Relaxed crystal structures

Ag5(PO4)Se (P4/nmm), relaxed in r2SCAN:
{"group": "P4/nmm", "origin": 2, "cell": {"a": 6.874, "c": 7.287}, "sites": [["Ag", "2c", 0.25, 0.25, 0.0307], ["Ag", "8j", 0.0321, 0.0321, 0.3053], ["P", "2a", 0.75, 0.25, 0], ["O", "8i", 0.25, 0.5657, 0.8774], ["Se", "2c", 0.25, 0.25, 0.5083]]}

Ag2SeO4 (Fddd), relaxed in r2SCAN:
{"group": "Fddd", "origin": 2, "cell": {"a": 5.82, "b": 12.828, "c": 11.053}, "sites": [["Ag", "16g", 0.125, 0.125, 0.4272], ["Se", "8a", 0.125, 0.125, 0.125], ["O", "32h", -0.0347, 0.0509, 0.2145]]}

ThOSe (P4/nmm), relaxed in r2SCAN:
{"group": "P4/nmm", "origin": 2, "cell": {"a": 4.038, "c": 7.072}, "sites": [["Th", "2c", 0.25, 0.25, 0.1876], ["O", "2a", 0.75, 0.25, 0], ["Se", "2c", 0.25, 0.25, 0.6384]]}

La4O4TeSe2 (Amm2), relaxed in r2SCAN:
{"group": "Amm2", "cell": {"a": 8.721, "b": 4.151, "c": 13.433}, "sites": [["La", "2a", 0, 0, 0.088], ["La", "2b", 0.5, 0, 0.0845], ["La", "4c", 0.2444, 0, 0.4167], ["O", "2a", 0, 0, 0.507], ["O", "2b", 0.5, 0, 0.4887], ["O", "4c", 0.2485, 0, 0.0093], ["Te", "2a", 0, 0, 0.7856], ["Se", "4c", 0.3564, 0, 0.7438]]}

LaAgOSe (P4/nmm), relaxed in r2SCAN:
{"group": "P4/nmm", "origin": 2, "cell": {"a": 4.129, "c": 9.416}, "sites": [["La", "2c", 0.25, 0.25, 0.1283], ["Ag", "2b", 0.75, 0.25, 0.5], ["Se", "2c", 0.25, 0.25, 0.6963], ["O", "2a", 0.75, 0.25, 0]]}

Sr2Sb2O2Se3 (C2/m), relaxed in r2SCAN:
{"group": "C2/m", "cell": {"a": 13.393, "b": 4.036, "c": 9.558, "beta": 123.41}, "sites": [["Sr", "4i", 0.1022, 0, 0.3938], ["Sb", "4i", 0.3082, 0, 0.8553], ["O", "4i", 0.3137, 0, 0.6547], ["Se", "2a", 0, 0, 0], ["Se", "4i", 0.3686, 0, 0.2966]]}

Sr2Sb2O2Se3 (C2/c), relaxed in r2SCAN:
{"group": "C2/c", "cell": {"a": 15.977, "b": 4.191, "c": 13.713, "beta": 100.45}, "sites": [["Sr", "8f", 0.1982, 0.1384, 0.3387], ["Sb", "8f", 0.0712, 0.3205, 0.6333], ["O", "8f", 0.1704, 0.3628, 0.7401], ["Se", "4e", 0, 0.1096, 0.25], ["Se", "8f", 0.1523, 0.106, 0.0421]]}

LaAgOSe (R-3m), relaxed in r2SCAN:
{"group": "R-3m", "cell": {"a": 4.192, "c": 32.821}, "sites": [["La", "6c", 0, 0, 0.3785], ["Ag", "6c", 0, 0, 0.1914], ["Se", "6c", 0, 0, 0.1061], ["O", "6c", 0, 0, 0.307]]}

LaAgOSe (Cmme), relaxed in r2SCAN:
{"group": "Cmme", "cell": {"a": 5.844, "b": 5.851, "c": 9.832}, "sites": [["La", "4g", 0, 0.25, 0.1227], ["Ag", "4d", 0, 0, 0.5], ["Se", "4g", 0, 0.25, 0.7102], ["O", "4a", 0.25, 0, 0]]}
